Relaxed structures: Fm-3m Al(100) on Pm-3m ScF3(100)

4 cells of Al(100) on 2 of ScF3(100), with [01-1] along [011]; the film is strained by +1.4% and +1.4% in the plane and −1.3% along its normal. The learned potential PET-MAD placed the film on the substrate, for up to three pairs of terminations. DFT then relaxed up to 6 Å on each side of the interface, with the rest of the substrate held and the rest of the film rigid, and the same atoms of each slab alone.

The interface (Al24F30Sc10), relaxed in r2SCAN+rVV10:
64
Lattice="4.0316 4.0316 0 -4.0316 4.0316 0 0 0 46.08" pbc="T T F"
F 0.011 0.033 7.139
Sc 4.031 4.031 8.969
F -0.019 5.997 9.045
F 0.006 2.064 9.071
F -1.969 4.018 9.071
F 1.966 4.043 9.051
Sc -0.001 4.03 9.269
F 0.004 4.041 11.192
F 4.026 4.034 11.163
Sc 0 0 13.185
F 0 2.016 13.185
F -2.016 4.032 13.185
Sc 0 4.032 13.185
F 2.016 4.032 13.185
F 0 6.047 13.185
F 0 0 15.2
F 0 4.032 15.2
Sc 0 0 17.216
F 0 2.016 17.216
F -2.016 4.032 17.216
Sc 0 4.032 17.216
F 2.016 4.032 17.216
F 0 6.047 17.216
F 0 0 19.232
F 0 4.032 19.232
Sc 0 0 21.248
F 0 2.016 21.248
F -2.016 4.032 21.248
Sc 0 4.032 21.248
F 2.016 4.032 21.248
F 0 6.047 21.248
F 0.013 4.049 23.242
F 0.004 0.013 23.288
Sc 0.014 4.06 25.23
Sc 0.014 0.028 25.329
F -0.05 2.038 25.272
F 2.035 3.997 25.284
F -2.007 4.122 25.269
F 0.076 6.081 25.281
F 0.016 4.071 27.217
Al 0.091 0.123 28.692
Al -1.951 2.114 28.971
Al 2.11 2.142 28.971
Al 0.089 4.154 28.994
Al 0.085 2.106 30.881
Al -1.958 4.15 30.883
Al 2.133 4.15 30.9
Al 0.085 6.199 30.901
Al 0.09 4.157 32.923
Al 0.09 0.126 32.966
Al -1.924 2.143 32.961
Al 2.102 2.138 32.961
Al 0.089 2.14 34.976
Al -1.927 4.156 34.976
Al 2.105 4.156 34.976
Al 0.089 6.172 34.976
Al 0.09 0.124 36.967
Al -1.926 2.139 36.967
Al 2.106 2.139 36.967
Al 0.09 4.155 36.967
Al 0.091 2.138 38.975
Al -1.925 4.154 38.975
Al 2.107 4.154 38.975
Al 0.091 6.17 38.975

The strained slab of Fm-3m Al(100) alone (Al24), relaxed in r2SCAN+rVV10:
24
Lattice="4.0316 4.0316 0 -4.0316 4.0316 0 0 0 23.04" pbc="T T F"
Al 0.103 0.139 6.388
Al -1.913 2.155 6.388
Al 2.119 2.154 6.388
Al 0.103 4.17 6.388
Al 0.103 2.155 8.399
Al -1.913 4.17 8.399
Al 2.118 4.17 8.399
Al 0.103 6.186 8.399
Al 0.102 0.139 10.466
Al -1.914 2.154 10.466
Al 2.118 2.154 10.466
Al 0.102 4.17 10.466
Al 0.102 2.154 12.519
Al -1.914 4.17 12.519
Al 2.118 4.17 12.519
Al 0.102 6.186 12.519
Al 0.103 0.138 14.51
Al -1.913 2.153 14.51
Al 2.119 2.153 14.51
Al 0.103 4.169 14.51
Al 0.104 2.152 16.519
Al -1.912 4.168 16.519
Al 2.119 4.168 16.519
Al 0.104 6.184 16.519
